Relaxed point defects in ZnGeTeO6 (P321)

Each is one defect in a periodic cell, named by the atoms that it adds and removes. Nearby atoms may have rearranged, and its site needn't be the most stable one. Unless it was free, the lattice is the bulk crystal's, which may come from another functional.

O in place of one Te atom (Ge9O55Te8Zn9, charge +2), loosely relaxed in r2SCAN:
81
Lattice="8.4855 0 -4.5525 -4.2428 7.3487 -4.5525 4.2428 7.3487 4.5525" pbc="T T T"
O 4.19 4.062 -5.871
O 1.484 9.087 -5.852
O -0.209 6.522 -5.823
O 7.112 8.964 -5.835
O 7.244 3.858 -5.699
O 2.847 6.583 -5.685
O 5.609 6.555 -5.592
O 4.249 8.981 -5.606
Zn 5.718 4.623 -4.637
Zn 1.122 7.331 -4.575
Te 4.189 7.351 -4.574
Te -4.166 7.358 -4.526
Zn 5.812 9.952 -4.503
O 7.189 0.828 -3.457
O 4.228 5.787 -3.483
O -2.802 8.133 -3.453
O 2.85 8.121 -3.456
O 5.551 8.182 -3.483
O 5.816 3.066 -3.38
O 7.232 10.783 -3.386
O 5.693 13.009 -3.376
O 8.543 13.117 -3.45
O 3.001 3.479 -3.348
O -0.194 8.14 -3.298
O 8.231 8.132 -3.298
O 1.544 10.396 -3.335
O 4.219 10.646 -3.332
O 8.731 3.225 -3.153
O -1.376 5.719 -3.209
O 1.421 5.676 -3.233
O 6.914 5.743 -3.132
O 9.935 5.103 -2.494
Te 4.286 2.479 -2.357
Ge 7.244 2.322 -2.286
Ge 2.948 5.126 -2.262
Ge 6.694 7.461 -2.257
Ge 2.971 9.627 -2.312
Te 0.04 9.759 -2.34
Te 8.494 9.778 -2.336
Te 4.252 12.275 -2.289
Ge 7.195 12.449 -2.322
Te 0.018 4.878 -2.172
Ge -1.628 7.325 -2.241
O 9.551 3.771 -2.088
O 7.761 5.215 -2.096
O 2.911 1.606 -1.311
O 7.085 4.032 -1.255
O 4.229 4.11 -1.318
O 7.985 6.323 -1.272
O 7.085 8.977 -1.273
O 9.904 8.965 -1.279
O 1.465 9.051 -1.277
O 3.007 11.27 -1.254
O 5.759 11.681 -1.275
O 1.536 4.325 -1.16
O -0.019 11.381 -1.226
O 0.06 1.577 -1.072
O -0.259 6.467 -1.128
O 11.42 6.544 -1.051
O 5.506 6.608 -1.119
O 4.248 8.993 -1.088
O 1.394 13.889 -1.102
O 2.821 6.575 -1.004
Zn 1.102 7.475 -0.088
Zn 1.705 2.675 -0.042
Zn 5.728 4.669 0.039
Te 4.221 7.43 -0.007
Zn 5.795 10.124 0.02
Zn 1.644 11.995 0.036
Zn 9.739 7.402 0.079
O 3.168 3.47 1.139
O 4.349 5.826 1.062
O 2.837 8.082 1.136
O 5.608 8.195 1.071
O 7.095 5.778 1.245
O 8.283 8.22 1.168
O 1.53 10.361 1.235
O 4.211 10.609 1.325
Ge 6.85 7.372 2.243
Ge 3.246 5.154 2.291
Ge 2.965 9.577 2.325

O in place of one Te atom (Ge9O55Te8Zn9, charge +4), loosely relaxed in r2SCAN:
81
Lattice="8.4855 0 -4.5525 -4.2428 7.3487 -4.5525 4.2428 7.3487 4.5525" pbc="T T T"
O 4.175 4.095 -5.885
O 7.077 8.898 -5.874
O 1.494 9.003 -5.9
O 7.226 3.8 -5.765
O -0.383 6.549 -5.764
O 4.31 8.883 -5.751
O 5.767 11.65 -5.767
O 5.581 6.505 -5.699
O 2.849 6.604 -5.713
O -2.663 7.108 -4.826
Zn 5.806 4.681 -4.575
Zn 1.151 7.313 -4.565
Te 4.234 7.335 -4.59
Zn 5.767 10.035 -4.562
O 8.077 13.979 -4.502
O 7.443 1.266 -4.202
O -2.528 7.932 -3.852
O 8.359 12.966 -3.609
O 4.277 5.763 -3.514
O 2.86 8.113 -3.519
O 5.569 8.151 -3.507
O 5.893 3.023 -3.371
O 3.046 3.485 -3.384
O 8.17 8.197 -3.353
O 1.445 5.648 -3.254
O 7.085 5.738 -3.253
O -0.232 8.111 -3.318
O 1.51 10.333 -3.343
O 7.094 10.796 -3.3
O 8.514 3.32 -3.198
O -1.365 5.64 -3.19
O 4.177 10.615 -3.239
O 5.599 13.087 -3.222
Te 4.324 2.515 -2.366
Ge 2.995 5.129 -2.295
Ge 6.769 7.342 -2.293
Ge 2.952 9.544 -2.277
Te 0.037 9.738 -2.302
Te 8.37 9.783 -2.324
Te 0.066 4.808 -2.217
Te 8.521 4.972 -2.219
Te 4.156 12.246 -2.221
Ge 7.046 12.399 -2.201
Ge 7.245 2.445 -2.098
Ge -1.503 7.212 -2.116
O 2.916 1.65 -1.384
O 4.289 4.117 -1.322
O 1.444 8.941 -1.28
O 7.01 8.939 -1.273
O 9.835 9.009 -1.345
O -0.009 11.388 -1.281
O 1.564 4.242 -1.215
O 8.225 6.538 -1.211
O 2.913 11.25 -1.198
O 7.27 3.985 -1.121
O -0.182 6.379 -1.126
O 2.878 6.54 -1.062
O 5.601 6.549 -1.051
O 5.647 11.696 -1.149
O 4.231 8.92 -1.046
O 11.35 6.414 -0.916
O -0.367 1.754 -0.622
Zn 9.618 7.331 -0.116
Zn 1.622 2.727 0.011
Te 4.236 7.328 0.022
Zn 5.79 10.036 0.002
Zn 1.563 11.967 0.042
Zn 5.763 4.654 0.05
Zn 1.139 7.348 0.054
O 8.372 8.271 1.107
O 3.023 3.394 1.201
O 4.284 5.78 1.178
O 2.861 8.075 1.154
O 5.565 8.159 1.183
O 1.388 10.373 1.156
O 1.491 5.726 1.333
O 7.032 5.779 1.286
O 4.213 10.515 1.326
Ge 7.018 7.475 2.054
Ge 2.767 9.627 2.127
Ge 2.969 4.978 2.237

O in place of one Te atom (Ge9O55Te8Zn9, charge -2, atomic moments summing to 1.7 μB), loosely relaxed in r2SCAN:
81
Lattice="8.4855 0 -4.5525 -4.2428 7.3487 -4.5525 4.2428 7.3487 4.5525" pbc="T T T"
O 1.421 8.987 -5.863
O 7.2 3.896 -5.807
O 4.195 4.05 -5.845
O 7.057 8.983 -5.838
O -0.242 6.503 -5.745
O 5.586 6.548 -5.667
O 2.866 6.556 -5.64
O 4.257 8.919 -5.632
Te 4.244 7.35 -4.559
Zn 1.13 7.393 -4.558
Zn 5.683 10.092 -4.615
Zn 5.984 4.694 -4.405
O 7.096 0.722 -3.462
O 4.217 5.776 -3.474
O -2.87 8.131 -3.47
O 2.843 8.141 -3.477
O 5.555 8.198 -3.468
O 8.491 13.102 -3.485
O 5.695 3.004 -3.381
O 8.253 8.186 -3.359
O 7.173 10.777 -3.352
O 8.408 3.165 -3.319
O 2.959 3.447 -3.344
O 1.41 5.702 -3.283
O -1.406 5.751 -3.286
O -0.252 8.213 -3.325
O 1.491 10.414 -3.323
O 4.183 10.637 -3.258
O 7.003 5.774 -3.245
O 5.678 13.03 -3.22
Ge 6.817 7.256 -2.395
Ge 7.241 2.336 -2.339
Te 4.238 2.447 -2.312
Te -0.017 4.907 -2.251
Ge 2.932 5.106 -2.297
Ge -1.667 7.354 -2.275
Ge 2.923 9.592 -2.278
Te -0.019 9.817 -2.31
Te 8.465 9.777 -2.336
Ge 7.204 12.435 -2.27
Te 4.235 12.255 -2.208
O 8.83 5.192 -1.775
O 2.834 1.615 -1.283
O 4.181 4.088 -1.297
O 7.119 8.848 -1.305
O 1.409 9.016 -1.279
O 9.916 9 -1.314
O -0.084 11.453 -1.281
O 1.494 4.32 -1.248
O -0.257 6.51 -1.237
O 2.962 11.242 -1.203
O 5.738 11.634 -1.2
O 0.021 1.584 -1.116
O 7.103 3.734 -1.121
O 9.973 4.539 -1.143
O 8.432 6.36 -1.091
O 2.892 6.589 -1.126
O 5.638 6.563 -1.058
O 11.395 6.622 -1.115
O 4.257 8.939 -1.105
O 1.368 13.9 -1.088
Zn 5.811 4.687 -0.052
Te 0.005 0.022 -0.002
Te 4.252 7.351 -0.014
Zn 5.814 10.013 -0.011
Zn 1.522 12.008 0.001
Zn 1.418 2.835 0.126
Zn 1.111 7.261 0.053
Zn 9.695 7.392 0.063
O 1.619 5.744 1.14
O 4.325 5.782 1.075
O 2.893 8.16 1.058
O 5.604 8.175 1.084
O 2.976 3.47 1.222
O 8.229 8.189 1.213
O 1.483 10.381 1.195
O 7.092 5.752 1.308
O 4.201 10.629 1.263
Ge 2.925 5.17 2.215
Ge 6.826 7.365 2.284
Ge 2.948 9.597 2.266

O in place of one Te atom (Ge9O55Te8Zn9, charge -4), loosely relaxed in r2SCAN:
81
Lattice="8.4855 0 -4.5525 -4.2428 7.3487 -4.5525 4.2428 7.3487 4.5525" pbc="T T T"
O 4.218 4.112 -5.877
O 7.189 3.962 -5.776
O -0.11 6.498 -5.82
O 5.746 11.573 -5.783
O 7.2 8.952 -5.75
O 1.333 9.161 -5.668
O 2.879 6.548 -5.587
O 5.617 6.513 -5.571
O 4.256 8.959 -5.534
Zn 1.154 7.38 -4.583
Zn 5.825 9.992 -4.57
Zn 5.801 4.67 -4.532
Te 4.261 7.344 -4.53
O 8.092 14.024 -4.548
O 8.391 12.974 -3.62
O 4.241 5.78 -3.426
O 2.885 8.125 -3.439
O 5.633 8.125 -3.431
O 5.661 3.156 -3.277
O 8.411 3.293 -3.259
O 2.95 3.479 -3.319
O 1.429 5.726 -3.268
O -1.371 5.765 -3.264
O -2.893 8.098 -3.278
O -0.163 8.202 -3.327
O 8.274 8.189 -3.334
O 1.543 10.419 -3.304
O 4.253 10.589 -3.267
O 7.196 10.754 -3.335
O 5.701 12.997 -3.302
O 6.908 0.838 -3.188
O 7.121 5.753 -3.246
Te 8.513 9.816 -2.351
Ge 7.16 2.24 -2.252
Te 4.209 2.479 -2.259
Ge 2.905 5.109 -2.252
Ge -1.686 7.384 -2.3
Ge 2.972 9.608 -2.274
Te 0.018 9.788 -2.316
Te 4.257 12.255 -2.277
Ge 7.171 12.469 -2.28
Te 0.001 4.912 -2.228
Te 8.516 4.895 -2.213
Ge 6.886 7.348 -2.24
O -0.071 1.543 -1.262
O 2.814 1.612 -1.28
O 4.167 4.132 -1.255
O 1.47 9.013 -1.291
O 7.115 8.971 -1.292
O 9.893 9.044 -1.287
O 0.009 11.402 -1.272
O 1.513 13.765 -1.35
O 7.23 3.908 -1.19
O 1.483 4.325 -1.207
O -0.241 6.521 -1.213
O 8.312 6.521 -1.215
O 3.021 11.245 -1.232
O 5.761 11.645 -1.236
O 5.614 6.548 -1.098
O 2.87 6.597 -1.1
O 4.273 8.928 -1.107
O 11.299 6.363 -0.966
Zn 1.614 12.287 -0.134
Zn 1.201 2.14 0.002
Zn 5.816 4.664 0.016
Zn 1.142 7.345 -0.015
Te 4.247 7.359 -0.003
Zn 5.786 10.066 0.017
Zn 9.847 7.521 0.135
O 4.259 5.751 1.031
O 2.838 8.12 1.023
O 5.637 8.183 0.987
O 7.237 5.723 1.128
O 3.001 3.43 1.221
O 8.23 8.243 1.232
O 1.524 10.413 1.194
O 4.19 10.706 1.209
O 1.47 5.694 1.321
Ge 3 5.036 2.262
Ge 6.829 7.346 2.26
Ge 2.984 9.6 2.284

O in place of one Te atom (Ge9O55Te8Zn9, charge +3, atomic moments summing to 0.8 μB), loosely relaxed in r2SCAN:
81
Lattice="8.4855 0 -4.5525 -4.2428 7.3487 -4.5525 4.2428 7.3487 4.5525" pbc="T T T"
O 4.174 4.099 -5.891
O 7.068 8.893 -5.918
O 1.507 9.004 -5.943
O 7.202 3.85 -5.759
O -0.286 6.543 -5.773
O 4.304 8.896 -5.776
O 5.765 11.639 -5.771
O 5.585 6.518 -5.734
O 2.861 6.599 -5.735
O -2.579 6.996 -4.955
Zn 5.803 4.708 -4.583
Zn 1.175 7.319 -4.571
Te 4.244 7.347 -4.618
Zn 5.767 10.026 -4.586
O 8.079 13.948 -4.518
O 7.304 1.275 -4.07
O -2.541 7.857 -3.955
O 8.369 12.931 -3.623
O 4.266 5.785 -3.518
O 2.878 8.126 -3.529
O 5.58 8.153 -3.518
O 5.832 3.107 -3.363
O 3.027 3.498 -3.371
O 8.18 8.195 -3.352
O 1.521 10.346 -3.352
O -0.186 8.114 -3.332
O 7.099 10.782 -3.316
O 8.524 3.354 -3.232
O -1.338 5.629 -3.228
O 1.446 5.651 -3.242
O 7.088 5.758 -3.243
O 4.185 10.622 -3.249
O 5.613 13.07 -3.242
Te 4.315 2.536 -2.36
Ge 2.984 5.138 -2.281
Ge 6.772 7.351 -2.281
Ge 2.962 9.554 -2.278
Te 0.041 9.732 -2.331
Te 8.378 9.785 -2.333
Ge 7.247 2.416 -2.216
Te 0.063 4.81 -2.194
Te 8.519 4.98 -2.208
Ge -1.518 7.221 -2.215
Te 4.166 12.249 -2.221
Ge 7.051 12.385 -2.213
O 2.925 1.678 -1.344
O 4.275 4.135 -1.308
O 7.011 8.949 -1.278
O 1.452 8.96 -1.283
O 9.81 9.009 -1.309
O -0.012 11.376 -1.294
O 7.269 3.955 -1.164
O 1.559 4.257 -1.182
O -0.202 6.408 -1.158
O 8.228 6.539 -1.186
O 2.936 11.241 -1.192
O 5.658 11.683 -1.16
O 2.88 6.559 -1.044
O 5.598 6.564 -1.034
O 4.236 8.924 -1.033
O 11.341 6.399 -0.925
O -0.416 1.681 -0.525
Zn 9.607 7.365 -0.061
Zn 1.577 2.673 0.002
Zn 5.785 4.66 0.032
Zn 1.135 7.356 0.035
Zn 5.788 10.04 0.029
Zn 1.577 11.946 0.045
Te 4.235 7.343 0.058
O 8.323 8.278 1.142
O 3.014 3.381 1.178
O 4.28 5.774 1.188
O 2.863 8.089 1.191
O 5.569 8.159 1.215
O 1.419 10.361 1.19
O 1.489 5.742 1.344
O 7.015 5.789 1.335
O 4.227 10.495 1.379
Ge 2.958 4.955 2.222
Ge 6.991 7.475 2.161
Ge 2.794 9.62 2.238

O in place of one Te atom (Ge9O55Te8Zn9, charge +1, atomic moments summing to 0.9 μB), loosely relaxed in r2SCAN:
81
Lattice="8.4855 0 -4.5525 -4.2428 7.3487 -4.5525 4.2428 7.3487 4.5525" pbc="T T T"
O 4.208 4.094 -5.869
O 1.416 8.962 -5.88
O -0.24 6.506 -5.812
O 7.104 8.967 -5.836
O 7.245 3.864 -5.699
O 2.853 6.568 -5.663
O 5.629 6.536 -5.575
O 4.296 8.9 -5.634
Zn 5.773 4.643 -4.565
Zn 1.112 7.326 -4.581
Te 4.205 7.335 -4.562
Te -4.198 7.38 -4.513
Zn 5.782 9.969 -4.524
O 7.167 0.85 -3.457
O 4.236 5.777 -3.463
O -2.798 8.131 -3.463
O 2.852 8.118 -3.461
O 5.537 8.207 -3.473
O 2.995 3.465 -3.351
O 7.22 10.822 -3.391
O 5.679 13.018 -3.364
O 8.533 13.138 -3.44
O 5.805 3.079 -3.338
O -0.201 8.135 -3.294
O 8.224 8.231 -3.349
O 1.54 10.383 -3.316
O 4.246 10.622 -3.288
O -1.377 5.721 -3.208
O 1.424 5.667 -3.234
O 6.997 5.877 -3.215
O 8.731 3.233 -3.133
O 9.956 5.109 -2.47
Te 4.276 2.442 -2.362
Ge 2.949 5.1 -2.261
Ge 6.714 7.5 -2.27
Ge 2.967 9.617 -2.308
Te 0.041 9.754 -2.334
Te 8.498 9.826 -2.345
Te 4.242 12.269 -2.286
Ge 7.188 12.465 -2.314
Ge 7.227 2.338 -2.206
Te 0.015 4.88 -2.171
Ge -1.636 7.325 -2.235
O 9.554 3.773 -2.082
O 7.789 5.35 -2.143
O 2.877 1.595 -1.325
O 4.211 4.077 -1.314
O 8.052 6.5 -1.328
O 1.464 9.035 -1.268
O 7.071 9.038 -1.297
O 9.897 8.985 -1.288
O 5.751 11.697 -1.262
O 1.53 4.313 -1.161
O 3 11.264 -1.246
O -0.014 11.377 -1.219
O 0.051 1.582 -1.084
O -0.24 6.478 -1.141
O 11.417 6.545 -1.054
O 5.526 6.61 -1.131
O 4.237 8.981 -1.076
O 1.365 13.894 -1.099
O 7.151 3.743 -1.049
O 2.823 6.555 -1.008
Zn 5.789 4.635 -0.063
Zn 1.101 7.476 -0.061
Zn 1.695 2.672 -0.019
Zn 9.656 7.331 -0.025
Te 4.228 7.403 -0.015
Zn 5.79 10.122 0.013
Zn 1.637 12.024 0.024
O 4.37 5.798 1.043
O 3.169 3.459 1.144
O 2.837 8.069 1.131
O 5.595 8.186 1.069
O 8.253 8.201 1.143
O 7.091 5.764 1.238
O 1.544 10.391 1.227
O 4.211 10.61 1.323
Ge 6.831 7.357 2.239
Ge 3.263 5.146 2.283
Ge 2.959 9.58 2.318

O in place of one Te atom (Ge9O55Te8Zn9, charge -1, atomic moments summing to 0.8 μB), loosely relaxed in r2SCAN:
81
Lattice="8.4855 0 -4.5525 -4.2428 7.3487 -4.5525 4.2428 7.3487 4.5525" pbc="T T T"
Te 4.245 7.361 -9.086
O 7.219 3.889 -5.769
O 4.199 4.06 -5.827
O -0.245 6.505 -5.763
O 1.419 9.017 -5.846
O 7.08 8.965 -5.839
O 5.759 11.701 -5.795
O 5.591 6.553 -5.651
O 4.263 8.926 -5.657
O 2.853 6.567 -5.649
Te 4.225 7.359 -4.576
Zn 5.726 10.124 -4.62
Zn 1.12 7.374 -4.549
Zn 5.932 4.718 -4.44
O 4.231 5.791 -3.474
O -2.855 8.134 -3.472
O 2.845 8.141 -3.488
O 5.543 8.216 -3.489
O 8.497 13.11 -3.459
O 7.124 0.793 -3.439
O 5.742 3.031 -3.36
O 8.429 3.147 -3.405
O 2.97 3.454 -3.352
O -1.401 5.737 -3.268
O 1.417 5.691 -3.275
O 7.019 5.821 -3.263
O -0.242 8.209 -3.33
O 8.236 8.196 -3.339
O 1.505 10.409 -3.323
O 7.193 10.788 -3.325
O 4.201 10.62 -3.245
O 5.671 13.025 -3.249
Ge 6.754 7.332 -2.392
Te 4.248 2.452 -2.341
Ge 2.941 5.116 -2.289
Ge -1.648 7.35 -2.272
Ge 2.934 9.588 -2.27
Te -0.006 9.817 -2.313
Te 8.473 9.778 -2.311
Ge 7.192 12.435 -2.267
Ge 7.205 2.344 -2.245
Te -0.005 4.902 -2.232
Te 4.235 12.248 -2.219
O 8.584 5.293 -1.934
O 2.851 1.61 -1.301
O 4.202 4.086 -1.31
O 7.094 8.871 -1.288
O 1.42 9.012 -1.278
O 9.908 8.989 -1.287
O -0.069 11.441 -1.278
O 7.228 3.821 -1.158
O 1.512 4.312 -1.234
O 8.355 6.354 -1.176
O -0.248 6.504 -1.226
O 2.969 11.243 -1.199
O 5.74 11.647 -1.201
O 0.017 1.596 -1.074
O 2.877 6.581 -1.103
O 5.626 6.561 -1.065
O 11.355 6.602 -1.061
O 4.252 8.92 -1.088
O 1.357 13.903 -1.082
Zn 5.845 4.654 -0.067
Zn 1.584 2.727 0.018
Zn 1.104 7.293 0.046
Te 4.243 7.337 0.014
Zn 5.794 10.021 -0.006
Zn 1.528 11.998 0.002
Zn 9.71 7.37 0.071
O 4.269 5.769 1.096
O 2.884 8.153 1.085
O 5.604 8.161 1.099
O 2.995 3.458 1.198
O 1.533 5.762 1.205
O 8.249 8.189 1.199
O 1.493 10.386 1.227
O 7.094 5.749 1.287
O 4.203 10.62 1.287
Ge 2.865 5.121 2.262
Ge 6.827 7.349 2.278
Ge 2.942 9.593 2.282

O in place of one Te atom (Ge9O55Te8Zn9, charge -3, atomic moments summing to 0.9 μB), loosely relaxed in r2SCAN:
81
Lattice="8.4855 0 -4.5525 -4.2428 7.3487 -4.5525 4.2428 7.3487 4.5525" pbc="T T T"
O 4.195 4.052 -5.851
O 1.41 8.983 -5.867
O 7.202 3.899 -5.822
O 7.054 8.974 -5.832
O -0.241 6.505 -5.73
O 5.594 6.536 -5.678
O 2.876 6.559 -5.632
O 4.299 8.905 -5.639
Zn 1.143 7.413 -4.558
Te 4.266 7.351 -4.557
Zn 5.67 10.103 -4.611
Te 8.467 0.038 -4.549
Zn 6.002 4.69 -4.404
O 7.093 0.752 -3.46
O 4.227 5.764 -3.489
O -2.865 8.128 -3.481
O 2.857 8.151 -3.486
O 5.577 8.175 -3.455
O 8.482 13.11 -3.479
O 5.699 3.025 -3.366
O 2.966 3.439 -3.355
O 8.261 8.207 -3.375
O 8.423 3.193 -3.324
O -1.405 5.748 -3.295
O 1.417 5.706 -3.298
O 7.058 5.791 -3.307
O -0.248 8.218 -3.321
O 1.484 10.412 -3.29
O 7.167 10.786 -3.341
O 4.204 10.622 -3.21
O 5.671 13.031 -3.208
Ge 6.877 7.221 -2.375
Te 4.242 2.437 -2.315
Ge 7.269 2.436 -2.288
Te -0.01 4.909 -2.263
Ge 2.94 5.101 -2.31
Ge -1.667 7.355 -2.283
Ge 2.918 9.585 -2.263
Te -0.03 9.824 -2.296
Te 8.468 9.779 -2.341
Ge 7.2 12.446 -2.262
Te 4.234 12.253 -2.19
O 8.694 5.084 -1.698
O 2.83 1.614 -1.288
O 4.173 4.081 -1.301
O 1.498 4.312 -1.274
O -0.247 6.511 -1.26
O 7.133 8.85 -1.301
O 1.403 9.005 -1.266
O 9.919 9.01 -1.319
O -0.129 11.464 -1.278
O 2.92 6.598 -1.173
O 2.951 11.249 -1.186
O 5.74 11.639 -1.18
O 0.02 1.583 -1.136
O 9.907 4.53 -1.132
O 8.4 6.4 -1.138
O 5.651 6.555 -1.067
O 11.379 6.614 -1.106
O 4.255 8.935 -1.098
O 1.357 13.911 -1.081
O 7.125 3.729 -1.029
Zn 5.821 4.674 -0.058
Te 4.258 7.333 -0.022
Zn 9.685 7.371 0.048
Zn 5.825 9.99 -0.018
Zn 1.491 12.023 -0.012
Zn 1.412 2.854 0.119
Zn 1.104 7.227 0.071
O 2.903 8.165 1.049
O 1.617 5.733 1.103
O 4.343 5.775 1.073
O 5.611 8.163 1.077
O 2.972 3.455 1.217
O 8.234 8.184 1.208
O 1.482 10.398 1.189
O 7.099 5.752 1.325
O 4.203 10.63 1.251
Ge 2.86 5.18 2.172
Ge 6.824 7.365 2.29
Ge 2.948 9.596 2.253

O in place of one Ge atom (Ge8O55Te9Zn9, charge +2, atomic moments summing to 3.4 μB), loosely relaxed in r2SCAN:
81
Lattice="8.4855 0 -4.5525 -4.2428 7.3487 -4.5525 4.2428 7.3487 4.5525" pbc="T T T"
O 6.825 7.022 -6.113
O 7.16 3.927 -5.907
O 4.224 4.078 -5.842
O 1.439 9.001 -5.813
O 5.749 11.684 -5.778
O -0.265 6.474 -5.686
O 4.325 8.88 -5.666
O 5.726 6.345 -5.591
O 2.939 6.574 -5.64
O 7.21 9.197 -5.631
Zn 5.801 4.528 -4.49
Zn 1.13 7.394 -4.543
Te 4.226 7.37 -4.493
Zn 5.772 10.115 -4.533
O -1.277 5.638 -3.582
O 4.259 5.765 -3.455
O 2.856 8.146 -3.466
O 5.642 8.129 -3.503
O -2.931 8.29 -3.518
O 8.531 13.155 -3.462
O 7.119 0.78 -3.447
O -0.274 8.292 -3.436
O 5.745 2.998 -3.306
O 8.424 3.266 -3.273
O 2.97 3.461 -3.297
O 1.424 5.747 -3.258
O 8.237 8.171 -3.314
O 1.519 10.414 -3.329
O 4.232 10.609 -3.264
O 7.223 10.835 -3.333
O 7.064 5.716 -3.249
O 5.67 13.073 -3.23
Te -0.001 4.834 -2.375
Te 4.239 2.451 -2.274
Ge 2.95 5.114 -2.252
Ge 6.841 7.328 -2.255
Ge 2.945 9.597 -2.262
Te -0.013 9.833 -2.34
Te 8.467 9.79 -2.325
Ge 7.211 12.462 -2.279
Ge 7.199 2.234 -2.247
Te 8.476 4.896 -2.23
Te 4.258 12.229 -2.215
O 4.203 4.087 -1.255
O 7.078 8.948 -1.286
O 1.409 8.958 -1.344
O 9.9 9.019 -1.291
O -0.021 11.483 -1.322
O 2.846 1.601 -1.233
O 7.242 3.86 -1.192
O 1.443 4.363 -1.227
O 8.224 6.483 -1.198
O 2.981 11.21 -1.221
O 5.766 11.673 -1.193
O -0.051 1.597 -1.131
O -0.421 6.423 -1.122
O 5.598 6.53 -1.092
O 2.853 6.571 -1.084
O 11.316 6.577 -1.093
O 4.265 8.908 -1.112
O 1.373 13.948 -1.041
Zn 1.507 2.757 -0.025
Zn 5.821 4.666 0.01
Te 4.25 7.344 -0.011
Zn 9.582 7.364 0.002
Te 12.681 7.368 -0.037
Zn 5.841 10.021 -0.024
Zn 1.491 11.959 -0.039
Zn 1.167 7.42 0.057
O 4.265 5.784 1.093
O 2.857 8.105 1.061
O 5.61 8.144 1.082
O 2.961 3.488 1.199
O 1.479 10.342 1.164
O 4.249 10.533 1.242
O 1.398 5.697 1.261
O 7.103 5.746 1.326
O 8.241 8.189 1.27
Ge 2.925 5.127 2.241
Ge 2.916 9.559 2.225
Ge 6.814 7.356 2.28

O in place of one Ge atom (Ge8O55Te9Zn9, charge -2), loosely relaxed in r2SCAN:
81
Lattice="8.4855 0 -4.5525 -4.2428 7.3487 -4.5525 4.2428 7.3487 4.5525" pbc="T T T"
O 1.438 9.017 -5.853
O 7.175 3.877 -5.838
O 4.195 4.056 -5.832
O -0.206 6.52 -5.821
O 6.964 7.18 -5.718
O 5.744 11.693 -5.748
O 5.564 6.307 -5.565
O 2.888 6.558 -5.64
O 4.285 8.878 -5.637
O 7.249 9.21 -5.616
Zn 5.801 10.049 -4.587
Zn 5.809 4.566 -4.529
Te 4.237 7.312 -4.516
Zn 1.084 7.396 -4.519
O -2.95 8.318 -3.574
O 7.072 0.791 -3.478
O -1.345 5.632 -3.478
O 2.881 8.135 -3.474
O 5.613 8.115 -3.467
O 8.502 13.14 -3.469
O 4.199 5.755 -3.402
O -0.185 8.292 -3.421
O 5.741 3.042 -3.324
O 8.416 3.303 -3.272
O 2.96 3.456 -3.339
O 1.409 5.734 -3.262
O 8.242 8.164 -3.305
O 1.53 10.423 -3.321
O 4.246 10.608 -3.274
O 7.213 10.827 -3.329
O 5.685 13.031 -3.277
O 7.057 5.722 -3.215
Te -0.106 4.892 -2.391
Ge 7.217 2.215 -2.274
Te 4.235 2.444 -2.324
Ge 2.875 5.089 -2.25
Ge 6.827 7.334 -2.259
Ge 2.928 9.607 -2.293
Te -0.04 9.758 -2.346
Te 8.466 9.795 -2.338
Ge 7.214 12.468 -2.299
Te 8.49 4.906 -2.216
Te 4.257 12.246 -2.242
O 0.045 11.492 -1.352
O 2.835 1.61 -1.328
O 4.169 4.064 -1.274
O 1.399 4.342 -1.255
O 1.459 8.992 -1.308
O 7.063 8.956 -1.3
O 9.884 9.012 -1.297
O -0.043 1.582 -1.173
O 7.239 3.869 -1.192
O 8.232 6.499 -1.186
O 3.013 11.226 -1.227
O 5.758 11.669 -1.213
O 5.592 6.525 -1.095
O 2.838 6.56 -1.068
O 11.379 6.589 -1.073
O 4.261 8.904 -1.119
O 1.358 13.906 -1.143
O -0.346 6.364 -0.989
Te 0.055 0.06 0.011
Zn 1.545 2.699 0.001
Zn 5.783 4.629 0.012
Te 4.24 7.345 -0.015
Zn 9.656 7.347 -0.008
Zn 1.165 7.423 0.022
Zn 5.793 10.036 -0.013
Zn 1.542 12.014 -0.025
O 5.621 8.137 1.046
O 4.26 5.782 1.062
O 2.858 8.115 1.06
O 2.954 3.512 1.214
O 8.248 8.21 1.184
O 1.474 10.345 1.173
O 4.224 10.544 1.245
O 1.425 5.72 1.313
O 7.103 5.734 1.268
Ge 2.927 9.58 2.248
Ge 2.979 5.114 2.299
Ge 6.836 7.34 2.267
